Relaxed surfaces of AuLa5Te4 (I4/m)

Miller indices refer to the conventional cell with roughly a = 10.2 Å, c = 6.5 Å. A slab's termination, or an adsorbate's site, needn't be the most stable one. Unless it was free, the lattice is the bulk crystal's, which may come from another functional.

A (001) slab (4 Au, 20 La and 16 Te atoms), relaxed in r2SCAN:
40
Lattice="10.1791 0 0 0 10.1791 0 0 0 25.3629" pbc="T T F"
Te 4.125 1.985 7.626
Te 8.195 4.125 7.626
Te 1.985 6.055 7.626
Te 6.055 8.195 7.626
La 7.26 1.014 7.975
La 1.014 2.919 7.975
La 9.165 7.26 7.975
La 2.919 9.165 7.975
La 5.09 5.09 8.07
Au 0 0 8.16
La 4.097 2.174 11.003
La 8.005 4.097 11.003
Au 5.09 5.09 11.016
La 2.174 6.082 11.003
La 6.082 8.005 11.003
Te 7.082 0.95 11.112
Te 0.95 3.097 11.112
Te 9.23 7.082 11.112
Te 3.097 9.23 11.112
La 0 0 11.203
La 5.09 5.09 14.16
Au 0 0 14.347
Te 4.14 1.992 14.251
Te 8.187 4.14 14.251
Te 1.992 6.039 14.251
Te 6.039 8.187 14.251
La 7.263 0.992 14.36
La 0.992 2.916 14.36
La 9.187 7.263 14.36
La 2.916 9.187 14.36
Au 5.09 5.09 17.203
La 0 0 17.293
La 4.076 2.171 17.388
La 8.008 4.076 17.388
La 2.171 6.103 17.388
La 6.103 8.008 17.388
Te 7.074 0.965 17.737
Te 0.965 3.105 17.737
Te 9.214 7.074 17.737
Te 3.105 9.214 17.737

A (310) slab (4 Au, 20 La and 16 Te atoms), relaxed in r2SCAN:
40
Lattice="6.482 0 0 3.241 16.0946 0 0 0 25.5791" pbc="T T F"
Te 3.241 0.031 7.706
Te 3.241 12.951 7.7
Te 6.482 9.589 7.765
Te 3.241 6.464 7.853
La 6.482 0.126 8.073
La 3.241 3.236 8.134
La 6.482 6.3 8.131
La 3.241 9.716 8.145
Au 6.482 3.226 8.182
La 6.482 12.873 8.247
La 6.482 9.802 11.124
La 3.241 12.878 11.091
La 6.482 15.944 11.098
Te 6.482 0.013 11.207
La 6.482 3.253 11.153
Te 6.482 6.527 11.248
Te 3.241 9.621 11.243
Au 6.482 12.878 11.189
Te 3.241 3.133 11.264
La 3.241 6.397 11.262
Te 3.241 0.085 14.315
Te 6.482 9.692 14.337
Te 3.241 12.786 14.331
La 6.482 12.917 14.317
Te 6.482 3.206 14.373
Au 3.241 6.435 14.39
La 3.241 16.061 14.426
La 3.241 3.37 14.481
La 6.482 6.436 14.488
La 3.241 9.512 14.455
La 3.241 6.441 17.332
La 6.482 9.597 17.434
La 3.241 13.014 17.448
Au 3.241 16.088 17.397
La 6.482 16.077 17.445
La 6.482 3.093 17.506
Te 6.482 12.85 17.727
Te 3.241 9.724 17.814
Te 3.241 3.188 17.873
Te 6.482 6.363 17.879

A (110) slab (2 Au, 10 La and 8 Te atoms), relaxed in r2SCAN:
20
Lattice="6.482 0 0 3.241 7.1977 0 0 0 28.5558" pbc="T T F"
Te 6.482 1.592 7.681
La 3.241 1.419 8.156
Te 3.241 4.38 9.098
La 6.482 4.335 9.444
La 6.482 0.024 10.608
Au 6.482 7.159 10.657
La 3.241 2.741 12.051
Te 6.482 2.832 12.235
La 6.482 5.853 13.422
Te 3.241 5.696 13.501
La 6.482 1.344 15.134
Te 3.241 1.501 15.055
Te 6.482 4.366 16.321
La 3.241 4.457 16.505
Au 6.482 0.038 17.898
La 6.482 7.173 17.947
La 6.482 2.862 19.111
Te 3.241 2.818 19.458
La 3.241 5.779 20.4
Te 6.482 5.606 20.874

A (100) slab (3 Au, 15 La and 12 Te atoms), relaxed in r2SCAN with the first 10 atoms held:
30
Lattice="6.482 0 0 0 10.1791 0 0 0 29.9105" pbc="T T F"
Te 3.241 9.23 12.91
La 0 9.182 13.092
La 3.241 6.087 13.826
Te 0 6.039 14.008
La 0 2.912 15.007
Te 3.241 3.094 15.055
Au 0 0 16.004
La 3.241 0 16.004
Te 3.241 7.085 16.953
La 0 7.267 17.001
Te 0 4.007 7.667
La 3.241 3.98 8.216
Te 3.241 0.865 8.732
La 0 1.09 9.029
Te 0 8.168 9.83
La 3.241 8.046 10.028
La 0 5.101 10.847
Au 3.241 5.122 10.88
La 3.241 2.174 11.887
Te 0 2.032 11.964
Te 0 4.127 17.975
La 3.241 4.055 18.082
La 0 1 18.997
Te 3.241 0.949 19.207
La 3.241 7.949 20.015
Te 0 8.201 20.252
Au 3.241 5.196 20.894
La 0 5.102 20.958
La 3.241 2.607 21.921
Te 0 2.129 22.204
